Relaxed structures from a DFT study of Zr on Al's site at the intrinsic stacking fault on (111) in AlN (F-43m)

They can include metastable forms, forms that only their symmetry keeps from distorting, and reference structures, such as a clean host or a free molecule. Many lattices were held, and may come from another functional. Learned potentials proposed many of the starting structures, and made any amorphous part.

A periodic cell with the fault and a point defect at one site (131 Al, 132 N and 1 Zr atoms, charge +1), relaxed in r2SCAN:
264
Lattice="9.2651 -5.3492 0 0 10.6984 0 0 0 27.6933" pbc="T T T"
Al 7.721 -2.675 0.012
Al 0.001 0 0.01
Al 3.089 -0.001 0.01
Al 6.176 0 0.01
Al 1.544 2.674 0.01
Al 4.633 2.674 0.01
Al 7.722 2.674 0.012
Al 0 5.349 0.012
Al 3.089 5.347 0.01
Al 6.177 5.349 0.012
Al 1.544 8.022 0.012
Al 4.633 8.022 0.012
N 7.72 -2.675 1.91
N 0.002 0.001 1.906
N 3.089 -0.001 1.907
N 6.175 0.001 1.906
N 1.545 2.674 1.907
N 4.633 2.674 1.907
N 7.722 2.675 1.91
N 0 5.349 1.91
N 3.089 5.346 1.906
N 6.178 5.349 1.91
N 1.545 8.022 1.91
N 4.633 8.022 1.91
Al 6.177 -3.567 2.528
Al 1.545 -0.892 2.523
Al 4.633 -0.892 2.523
Al 7.718 -0.89 2.523
Al 0 1.783 2.523
Al 3.089 1.782 2.522
Al 6.177 1.783 2.523
Al 1.544 4.457 2.523
Al 4.633 4.457 2.523
Al 7.725 4.459 2.523
Al 0 7.132 2.528
Al 3.089 7.128 2.523
N 6.177 -3.566 4.431
N 1.547 -0.892 4.424
N 4.631 -0.892 4.424
N 7.713 -0.887 4.422
N 0.001 1.785 4.424
N 3.089 1.783 4.424
N 6.176 1.785 4.424
N 1.543 4.455 4.424
N 4.635 4.455 4.424
N 7.73 4.462 4.422
N 0.001 7.132 4.431
N 3.089 7.122 4.422
Al 7.724 -4.455 5.043
Al 6.173 -1.782 5.043
Al 9.255 -1.777 5.027
Al 1.544 0.891 5.032
Al 4.634 0.891 5.032
Al 7.719 0.894 5.043
Al 3.089 3.567 5.032
Al 6.188 3.572 5.026
Al 1.544 6.237 5.043
Al 4.634 6.237 5.043
Al 0.004 8.916 5.043
Al 3.089 8.903 5.026
N 7.73 -4.45 6.947
N 6.167 -1.779 6.947
N 9.242 -1.769 6.923
N 1.55 0.895 6.945
N 4.628 0.895 6.945
N 7.713 0.899 6.947
N 3.089 3.561 6.945
N 6.201 3.58 6.923
N 1.543 6.23 6.947
N 4.635 6.23 6.947
N 0.011 8.919 6.947
N 3.089 8.888 6.923
Al 3.089 -0.038 7.504
Al 1.512 2.694 7.504
Al 4.666 2.694 7.504
Al 7.71 -2.668 7.561
Al 0.002 0.001 7.564
Al 6.175 0.001 7.564
Al 9.254 0.007 7.561
Al 7.733 2.681 7.561
Al 3.089 5.347 7.564
Al 6.189 5.356 7.561
Al 1.545 8.011 7.561
Al 4.633 8.011 7.561
N 3.089 -0.139 9.416
N 1.424 2.744 9.416
N 4.753 2.745 9.415
N 7.695 -2.661 9.462
N 0.011 0.006 9.469
N 6.167 0.006 9.47
N 9.241 0.017 9.462
N 7.748 2.688 9.462
N 3.089 5.338 9.469
N 6.202 5.366 9.462
N 1.543 7.995 9.462
N 4.635 7.995 9.462
Al 6.177 -3.566 10.098
Al 9.199 -3.566 10.098
Al 4.666 -0.949 10.099
Al 7.714 -0.887 10.099
Zr 3.089 1.783 10.096
Al 6.243 1.783 10.098
Al 1.512 4.516 10.099
Al 4.666 4.516 10.098
Al 7.728 4.462 10.099
Al 0 7.133 10.098
Al 3.089 7.125 10.099
Al 1.512 9.75 10.099
N 6.177 -3.566 11.99
N 1.544 -0.889 11.988
N 4.633 -0.889 11.988
N 7.722 -0.891 11.991
N 0.002 1.782 11.988
N 6.175 1.782 11.988
N 1.547 4.457 11.988
N 4.631 4.457 11.988
N 7.721 4.458 11.991
N 0 7.133 11.99
N 3.089 7.133 11.991
N 3.089 1.784 12.141
Al 6.182 -1.787 12.632
Al 9.263 -1.781 12.632
Al 7.727 0.89 12.632
Al 6.179 3.568 12.632
Al 9.26 3.562 12.632
Al 1.543 6.248 12.632
Al 4.634 6.248 12.632
Al 7.715 6.239 12.632
Al 3.089 8.913 12.632
Al 1.506 0.87 12.682
Al 4.671 0.87 12.682
Al 3.089 3.611 12.682
N 7.721 -4.457 14.507
N 3.088 -1.781 14.508
N 6.177 -1.783 14.507
N 1.534 0.886 14.538
N 4.643 0.886 14.538
N 7.721 0.892 14.507
N 0.001 3.566 14.508
N 3.088 3.578 14.538
N 6.175 3.566 14.508
N 1.544 6.241 14.507
N 4.633 6.241 14.507
N 0 8.915 14.507
Al 6.177 -3.566 15.137
Al 7.72 -0.891 15.137
Al 3.088 1.783 15.144
Al 1.538 4.463 15.15
Al 4.639 4.463 15.15
Al 7.722 4.458 15.137
Al 0 7.132 15.137
Al 3.088 7.132 15.137
Al 9.257 -3.563 15.15
Al 4.634 -0.9 15.15
Al 6.185 1.786 15.15
Al 1.543 9.798 15.15
N 6.177 -3.566 17.013
N 9.262 -3.564 17.021
N 4.632 -0.895 17.021
N 7.72 -0.891 17.014
N 3.088 1.783 17.018
N 6.179 1.785 17.021
N 1.541 4.459 17.021
N 4.635 4.459 17.021
N 7.721 4.458 17.014
N 0 7.132 17.013
N 3.088 7.131 17.013
N 1.544 9.803 17.021
Al 6.178 -1.785 17.643
Al 9.263 -1.782 17.646
Al 1.543 0.891 17.642
Al 4.633 0.891 17.642
Al 7.722 0.891 17.643
Al 3.088 3.567 17.642
Al 6.179 3.567 17.646
Al 9.264 3.565 17.643
Al 1.544 6.242 17.643
Al 4.633 6.242 17.643
Al 7.719 6.24 17.643
Al 3.088 8.913 17.646
N 6.177 -1.784 19.529
N 1.543 0.891 19.528
N 4.633 0.891 19.529
N 7.722 0.89 19.529
N -0.001 3.566 19.53
N 3.088 3.566 19.528
N 6.177 3.566 19.53
N 9.264 3.565 19.529
N 1.544 6.241 19.529
N 4.632 6.241 19.529
N 7.72 6.24 19.529
N 3.088 8.914 19.53
Al 4.633 -2.675 20.161
Al 7.721 -2.676 20.161
Al 3.088 0 20.16
Al 6.177 -0.001 20.16
Al 1.544 2.674 20.16
Al 4.632 2.674 20.16
Al 7.721 2.673 20.161
Al 0 5.349 20.161
Al 3.088 5.349 20.16
Al 6.176 5.349 20.161
Al 1.543 8.024 20.161
Al -0.001 10.698 20.16
N 4.632 -2.675 22.05
N 7.72 -2.676 22.05
N 3.088 -0.001 22.049
N 6.176 -0.001 22.049
N 1.544 2.674 22.049
N 4.632 2.674 22.049
N 7.721 2.674 22.05
N 0 5.348 22.05
N 3.088 5.348 22.049
N 6.176 5.348 22.05
N 1.544 8.023 22.05
N -0.001 10.697 22.049
Al 1.544 -0.892 22.677
Al 4.632 -0.892 22.677
Al 7.721 -0.892 22.677
Al 0 1.782 22.677
Al 3.088 1.782 22.677
Al 6.176 1.782 22.677
Al 1.544 4.457 22.677
Al 4.632 4.457 22.677
Al 7.72 4.457 22.677
Al 0 7.131 22.678
Al 3.088 7.131 22.677
Al 6.176 7.131 22.678
N 6.177 -3.567 24.569
N 4.632 -0.893 24.568
N 7.721 -0.892 24.569
N 0 1.782 24.568
N 3.088 1.782 24.568
N 6.177 1.782 24.568
N 1.544 4.457 24.568
N 4.632 4.457 24.568
N 7.721 4.457 24.569
N 0 7.131 24.569
N 3.088 7.131 24.569
N 1.544 9.806 24.568
Al 7.721 -4.458 25.192
Al 6.176 -1.784 25.192
Al 1.544 0.891 25.191
Al 4.632 0.891 25.191
Al 7.721 0.891 25.192
Al 0 3.565 25.192
Al 3.088 3.565 25.191
Al 6.177 3.565 25.192
Al 1.544 6.24 25.192
Al 4.632 6.24 25.192
Al 0 8.914 25.192
Al 3.088 8.914 25.192
N 7.721 -4.458 27.086
N 6.177 -1.784 27.086
N 1.545 0.891 27.084
N 4.632 0.891 27.084
N 7.721 0.891 27.086
N 0 3.565 27.086
N 3.089 3.565 27.084
N 6.177 3.565 27.086
N 1.544 6.24 27.086
N 4.633 6.24 27.086
N 0.001 8.914 27.086
N 3.089 8.914 27.086

A periodic cell with the fault and a point defect at one site (131 Al, 132 N and 1 Zr atoms, charge +1), relaxed in r2SCAN:
264
Lattice="9.2651 -5.3492 0 0 10.6984 0 0 0 27.6933" pbc="T T T"
Al 7.71 -2.668 -0.002
Al 0.003 0.001 0.002
Al 6.175 0 0.002
Al 9.254 0.006 -0.002
Al 7.733 2.681 -0.001
Al 3.089 5.346 0.002
Al 6.189 5.355 -0.001
Al 1.545 8.01 -0.001
Al 4.633 8.01 -0.001
N 7.695 -2.662 1.901
N 3.089 -0.14 1.854
N 0.011 0.006 1.908
N 6.167 0.005 1.908
N 9.241 0.016 1.901
N 1.425 2.744 1.854
N 4.753 2.743 1.855
N 7.748 2.687 1.901
N 3.089 5.337 1.908
N 6.202 5.365 1.901
N 1.542 7.994 1.901
N 4.635 7.994 1.901
Al 6.177 -3.567 2.538
Al 9.199 -3.567 2.538
Al 4.666 -0.949 2.538
Al 7.715 -0.888 2.537
Zr 3.089 1.782 2.535
Al 6.243 1.782 2.538
Al 1.512 4.515 2.538
Al 4.666 4.515 2.538
Al 7.728 4.461 2.537
Al 0 7.132 2.538
Al 3.089 7.124 2.537
Al 1.511 9.749 2.538
N 6.177 -3.566 4.431
N 1.544 -0.889 4.429
N 4.634 -0.889 4.429
N 7.723 -0.893 4.429
N 0.003 1.78 4.429
N 6.175 1.78 4.429
N 1.548 4.457 4.429
N 4.63 4.457 4.429
N 7.72 4.457 4.429
N 0 7.132 4.431
N 3.089 7.134 4.429
N 3.089 1.783 4.58
Al 6.184 -1.787 5.072
Al 1.507 0.87 5.125
Al 4.67 0.87 5.125
Al 7.728 0.887 5.072
Al -0.001 3.567 5.07
Al 3.089 3.609 5.124
Al 6.178 3.567 5.07
Al 9.259 3.563 5.071
Al 1.545 6.248 5.071
Al 4.633 6.248 5.071
Al 7.715 6.237 5.071
Al 3.089 8.914 5.07
N 3.088 -1.779 6.955
N 6.18 -1.783 6.957
N 1.534 0.885 6.99
N 4.643 0.886 6.991
N 7.723 0.889 6.957
N 0.004 3.564 6.955
N 3.089 3.578 6.991
N 6.173 3.564 6.955
N 9.262 3.566 6.956
N 1.546 6.243 6.956
N 4.631 6.243 6.956
N 7.72 6.238 6.957
Al 4.634 -2.672 7.594
Al 7.723 -2.677 7.594
Al 3.089 -0.003 7.611
Al 6.189 -0.007 7.611
Al 1.542 2.676 7.612
Al 4.636 2.676 7.612
Al 7.719 2.672 7.594
Al 0.003 5.348 7.594
Al 6.174 5.349 7.594
Al 9.254 5.342 7.611
Al 3.089 5.363 7.611
Al 1.543 8.027 7.594
N 4.633 -2.672 9.48
N 7.723 -2.676 9.48
N 3.088 -0.001 9.492
N 6.182 -0.003 9.491
N 1.543 2.675 9.492
N 4.633 2.675 9.492
N 7.719 2.673 9.48
N 0.002 5.349 9.479
N 6.175 5.349 9.48
N 9.26 5.346 9.491
N 3.088 5.356 9.491
N 1.543 8.026 9.479
Al 6.177 -3.566 10.114
Al 9.264 -3.568 10.121
Al 4.635 -0.892 10.121
Al 7.726 -0.894 10.119
Al 3.088 1.783 10.124
Al 6.178 1.782 10.121
Al 1.545 4.46 10.121
Al 4.632 4.46 10.121
Al 7.716 4.455 10.119
Al 0 7.132 10.114
Al 3.088 7.138 10.119
Al 1.542 9.806 10.121
N 6.177 -3.566 12.001
N 9.264 -3.567 12.006
N 4.633 -0.892 12.006
N 7.723 -0.893 12.004
N 3.088 1.783 12.008
N 6.177 1.783 12.006
N 1.544 4.459 12.006
N 4.632 4.459 12.006
N 7.718 4.457 12.005
N 0 7.132 12.001
N 3.088 7.135 12.005
N 1.543 9.806 12.006
Al 3.088 -1.781 12.636
Al 6.178 -1.783 12.634
Al 1.543 0.891 12.636
Al 4.633 0.891 12.636
Al 7.722 0.891 12.634
Al 0.001 3.566 12.636
Al 3.088 3.567 12.636
Al 6.175 3.565 12.636
Al 9.263 3.566 12.634
Al 1.544 6.242 12.634
Al 4.632 6.242 12.634
Al 7.72 6.24 12.634
N 7.72 -4.458 14.513
N 3.088 -1.783 14.514
N 6.177 -1.783 14.513
N 1.543 0.891 14.514
N 4.633 0.891 14.514
N 7.721 0.891 14.513
N 0 3.566 14.514
N 3.088 3.567 14.514
N 6.176 3.566 14.514
N 1.544 6.241 14.513
N 4.632 6.241 14.513
N -0.001 8.915 14.513
Al 6.176 -3.566 15.13
Al 1.543 -0.892 15.13
Al 4.633 -0.892 15.13
Al 7.721 -0.892 15.13
Al -0.001 1.783 15.13
Al 3.088 1.783 15.13
Al 6.177 1.783 15.13
Al 1.544 4.458 15.13
Al 4.632 4.458 15.13
Al 7.72 4.457 15.13
Al 0 7.132 15.13
Al 3.088 7.133 15.13
N 6.177 -3.566 17.012
N 1.544 -0.892 17.012
N 4.632 -0.892 17.012
N 7.72 -0.891 17.012
N 0 1.783 17.012
N 3.088 1.783 17.012
N 6.177 1.783 17.012
N 1.544 4.458 17.012
N 4.633 4.457 17.012
N 7.721 4.458 17.012
N 0 7.132 17.012
N 3.088 7.132 17.012
Al 7.721 -4.458 17.625
Al 3.088 -1.784 17.625
Al 6.177 -1.784 17.625
Al 1.544 0.891 17.624
Al 4.633 0.891 17.624
Al 7.721 0.892 17.625
Al -0.001 3.566 17.625
Al 3.088 3.566 17.624
Al 6.177 3.566 17.625
Al 1.544 6.241 17.625
Al 4.633 6.24 17.625
Al 0 8.915 17.625
N 7.721 -4.458 19.52
N 3.088 -1.784 19.52
N 6.176 -1.784 19.52
N 1.545 0.891 19.519
N 4.632 0.891 19.518
N 7.721 0.892 19.52
N -0.001 3.566 19.52
N 3.088 3.565 19.519
N 6.177 3.566 19.52
N 1.544 6.24 19.52
N 4.633 6.24 19.52
N 0.001 8.915 19.52
Al 7.72 -2.675 20.14
Al 0.001 0 20.138
Al 3.089 -0.001 20.138
Al 6.176 0 20.137
Al 1.544 2.674 20.138
Al 4.633 2.674 20.138
Al 7.722 2.674 20.14
Al -0.001 5.349 20.14
Al 3.088 5.348 20.138
Al 6.177 5.349 20.14
Al 1.544 8.023 20.14
Al 4.633 8.022 20.14
N 7.72 -2.675 22.038
N 0.003 0.001 22.035
N 3.089 -0.001 22.036
N 6.175 0.001 22.034
N 1.545 2.674 22.036
N 4.633 2.674 22.036
N 7.722 2.675 22.038
N -0.001 5.349 22.038
N 3.089 5.346 22.035
N 6.178 5.349 22.038
N 1.545 8.022 22.038
N 4.633 8.022 22.038
Al 3.089 1.782 22.65
Al 6.177 -3.567 22.657
Al 1.545 -0.893 22.651
Al 4.633 -0.893 22.651
Al 7.718 -0.89 22.651
Al 0 1.783 22.651
Al 6.177 1.783 22.651
Al 1.544 4.457 22.651
Al 4.633 4.457 22.651
Al 7.725 4.459 22.651
Al 0 7.132 22.657
Al 3.089 7.127 22.651
N 6.177 -3.567 24.56
N 1.547 -0.893 24.553
N 4.63 -0.893 24.553
N 7.713 -0.887 24.551
N 0.001 1.785 24.553
N 3.089 1.782 24.553
N 6.176 1.785 24.553
N 1.543 4.455 24.553
N 4.635 4.455 24.553
N 7.73 4.462 24.551
N 0 7.132 24.56
N 3.089 7.121 24.551
Al 7.724 -4.456 25.173
Al 6.173 -1.783 25.173
Al 9.255 -1.778 25.156
Al 1.544 0.89 25.162
Al 4.634 0.89 25.162
Al 7.718 0.894 25.173
Al 3.089 3.566 25.162
Al 6.188 3.572 25.156
Al 1.544 6.236 25.173
Al 4.634 6.236 25.173
Al 0.004 8.916 25.173
Al 3.089 8.902 25.156
N 7.73 -4.451 27.077
N 6.167 -1.78 27.077
N 9.242 -1.77 27.054
N 1.55 0.894 27.076
N 4.628 0.893 27.075
N 7.713 0.898 27.077
N 3.089 3.56 27.076
N 6.201 3.579 27.053
N 1.543 6.229 27.077
N 4.635 6.229 27.077
N 0.011 8.918 27.077
N 3.089 8.887 27.054
Al 3.089 -0.039 27.636
Al 1.512 2.693 27.636
Al 4.666 2.693 27.636

A periodic cell with the fault and a point defect at one site (131 Al, 132 N and 1 Zr atoms, charge +1), relaxed in r2SCAN:
264
Lattice="9.2651 -5.3492 0 0 10.6984 0 0 0 27.6933" pbc="T T T"
Al 4.626 -2.67 0.014
Al 7.689 -2.617 0.015
Zr 0 0 0.011
Al 3.155 0 0.015
Al 6.177 0 0.015
Al 7.688 2.617 0.015
Al 1.578 2.733 0.015
Al 4.64 2.679 0.014
Al 0 5.341 0.014
Al 3.089 5.35 0.015
Al 6.111 5.349 0.014
Al 1.578 7.967 0.015
N 4.634 -2.675 1.906
N 7.724 -2.675 1.906
N 3.087 -0.002 1.905
N 6.177 0 1.908
N 1.542 2.675 1.905
N 4.632 2.674 1.906
N 7.72 2.677 1.905
N 3.089 5.349 1.908
N 6.179 5.347 1.905
N 0.001 5.351 1.906
N 1.546 8.026 1.905
N 0.001 0 2.055
Al 6.176 -3.565 2.547
Al 4.639 -0.895 2.549
Al 7.721 -0.884 2.549
Al 3.091 1.784 2.548
Al 6.171 1.779 2.549
Al 1.545 4.465 2.55
Al 4.627 4.454 2.55
Al 0.001 7.13 2.547
Al 3.095 7.129 2.55
Al 1.582 -0.913 2.599
Al 0.001 1.826 2.599
Al 7.684 4.436 2.599
N 6.18 -3.568 4.433
N 4.635 -0.893 4.434
N 7.723 -0.889 4.434
N 3.086 1.782 4.433
N 6.175 1.783 4.434
N 1.544 4.46 4.434
N 4.632 4.456 4.434
N 0.001 7.136 4.432
N 3.092 7.132 4.434
N 1.555 -0.897 4.465
N 0.001 1.795 4.465
N 7.711 4.452 4.465
Al 7.719 -4.456 5.086
Al 3.1 -1.789 5.087
Al 6.18 -1.784 5.072
Al 1.548 0.893 5.086
Al 4.631 0.89 5.072
Al 7.721 0.894 5.072
Al 0.001 3.579 5.087
Al 3.086 3.566 5.072
Al 6.166 3.56 5.087
Al 1.546 6.244 5.072
Al 4.635 6.239 5.072
Al 0.001 8.912 5.086
N 7.721 -4.457 6.968
N 3.094 -1.786 6.967
N 6.179 -1.784 6.958
N 1.546 0.892 6.968
N 4.632 0.89 6.958
N 7.721 0.893 6.958
N 0.001 3.572 6.968
N 3.087 3.566 6.958
N 6.173 3.563 6.968
N 1.545 6.243 6.958
N 4.635 6.24 6.958
N 0.001 8.915 6.968
Al 4.638 -2.677 7.597
Al 7.722 -2.673 7.599
Al 0.001 0 7.601
Al 3.09 -0.001 7.599
Al 6.177 0 7.592
Al 1.544 2.676 7.599
Al 4.629 2.672 7.597
Al 7.72 2.674 7.599
Al 3.089 5.349 7.592
Al 6.176 5.348 7.599
Al 0.001 5.354 7.597
Al 1.547 8.024 7.599
N 4.635 -2.676 9.484
N 7.722 -2.674 9.485
N 0.001 0 9.486
N 3.09 0 9.485
N 6.177 0 9.48
N 1.545 2.675 9.485
N 4.631 2.673 9.484
N 7.721 2.674 9.485
N 3.089 5.349 9.48
N 6.177 5.349 9.485
N 0.001 5.352 9.484
N 1.546 8.024 9.485
Al 6.178 -3.567 10.116
Al 1.545 -0.892 10.116
Al 4.634 -0.892 10.114
Al 7.722 -0.89 10.114
Al 0.001 1.784 10.116
Al 3.088 1.782 10.116
Al 6.176 1.783 10.114
Al 1.545 4.459 10.114
Al 4.632 4.457 10.114
Al 7.721 4.457 10.116
Al 0.001 7.134 10.116
Al 3.09 7.132 10.114
N 6.178 -3.566 12.004
N 1.545 -0.892 12.005
N 4.634 -0.892 12.003
N 7.721 -0.891 12.003
N 0.001 1.783 12.005
N 3.089 1.783 12.004
N 6.177 1.783 12.003
N 1.545 4.458 12.003
N 4.633 4.458 12.003
N 7.721 4.458 12.005
N 0.001 7.133 12.004
N 3.089 7.132 12.003
Al 7.722 -4.458 12.631
Al 3.089 -1.783 12.63
Al 6.178 -1.783 12.63
Al 1.545 0.892 12.631
Al 4.633 0.891 12.63
Al 7.721 0.892 12.63
Al 0.001 3.567 12.63
Al 3.089 3.566 12.63
Al 6.177 3.566 12.63
Al 1.545 6.241 12.63
Al 4.633 6.241 12.63
Al 0.001 8.915 12.631
N 7.721 -4.458 14.513
N 3.089 -1.783 14.512
N 6.177 -1.783 14.512
N 1.545 0.892 14.513
N 4.633 0.892 14.512
N 7.721 0.892 14.512
N 0.001 3.567 14.512
N 3.089 3.566 14.512
N 6.177 3.566 14.512
N 1.545 6.241 14.512
N 4.633 6.241 14.512
N 0.001 8.915 14.513
Al 6.177 -3.566 15.126
Al 1.545 -0.892 15.125
Al 4.633 -0.891 15.125
Al 7.721 -0.891 15.126
Al 0.001 1.783 15.125
Al 3.089 1.783 15.126
Al 6.177 1.783 15.126
Al 1.545 4.458 15.126
Al 4.633 4.458 15.126
Al 7.721 4.458 15.125
Al 0.001 7.132 15.126
Al 3.089 7.132 15.125
N 6.177 -3.566 17.011
N 1.544 -0.891 17.01
N 4.633 -0.891 17.01
N 7.721 -0.892 17.011
N 0 1.783 17.01
N 3.089 1.783 17.011
N 6.177 1.783 17.011
N 1.545 4.457 17.011
N 4.633 4.458 17.011
N 7.722 4.458 17.01
N 0 7.132 17.011
N 3.088 7.132 17.01
Al 7.721 -4.458 17.619
Al 3.088 -1.783 17.618
Al 6.177 -1.783 17.62
Al 1.545 0.892 17.619
Al 4.633 0.892 17.62
Al 7.721 0.891 17.62
Al 0 3.566 17.619
Al 3.089 3.567 17.62
Al 6.178 3.567 17.618
Al 1.545 6.24 17.62
Al 4.632 6.241 17.62
Al 0 8.915 17.619
N 7.721 -4.458 19.516
N 3.087 -1.782 19.515
N 6.176 -1.783 19.518
N 1.545 0.892 19.517
N 4.634 0.892 19.518
N 7.721 0.891 19.518
N 0 3.564 19.516
N 3.09 3.567 19.518
N 6.179 3.567 19.515
N 1.544 6.24 19.518
N 4.632 6.242 19.518
N 0 8.915 19.517
Al 4.63 -2.673 20.132
Al 7.721 -2.675 20.132
Al 0 0 20.131
Al 3.089 0.001 20.132
Al 6.177 0 20.136
Al 1.545 2.675 20.132
Al 4.636 2.677 20.132
Al 7.722 2.674 20.132
Al 0 5.345 20.132
Al 3.089 5.349 20.136
Al 6.177 5.35 20.132
Al 1.544 8.024 20.132
N 4.624 -2.67 22.03
N 7.72 -2.677 22.033
N 0 0 22.033
N 3.088 0.003 22.033
N 6.177 0 22.038
N 1.546 2.673 22.033
N 4.641 2.68 22.03
N 7.724 2.674 22.033
N 0 5.34 22.03
N 3.089 5.349 22.038
N 6.178 5.352 22.033
N 1.542 8.024 22.033
Al 6.166 -3.56 22.635
Al 1.545 -0.892 22.641
Al 0 1.784 22.641
Al 3.099 1.789 22.635
Al 7.72 4.457 22.641
Al 0 7.12 22.635
Al 4.63 -0.889 22.651
Al 7.72 -0.895 22.651
Al 6.181 1.784 22.651
Al 1.545 4.454 22.651
Al 4.636 4.461 22.651
Al 3.085 7.134 22.651
N 6.153 -3.552 24.532
N 3.112 1.797 24.533
N 0 7.105 24.533
N 1.539 -0.888 24.554
N 4.625 -0.884 24.555
N 7.719 -0.902 24.555
N 0 1.778 24.554
N 6.187 1.787 24.555
N 1.547 4.447 24.555
N 4.641 4.465 24.555
N 7.726 4.461 24.554
N 3.078 7.136 24.555
Al 7.688 -4.438 25.115
Al 1.578 0.911 25.115
Al 0 8.877 25.114
Al 3.087 -1.782 25.173
Al 6.165 -1.776 25.17
Al 4.644 0.899 25.17
Al 7.721 0.878 25.17
Al 0 3.564 25.174
Al 3.1 3.573 25.17
Al 6.179 3.568 25.173
Al 1.544 6.228 25.17
Al 4.621 6.248 25.17
N 7.601 -4.388 27.026
N 1.666 0.962 27.026
N 0.001 8.776 27.026
N 3.078 -1.777 27.079
N 6.153 -1.766 27.072
N 4.66 0.905 27.072
N 7.719 0.862 27.072
N 0.001 3.554 27.079
N 3.114 3.583 27.072
N 6.188 3.572 27.079
N 1.547 6.211 27.072
N 4.606 6.254 27.072
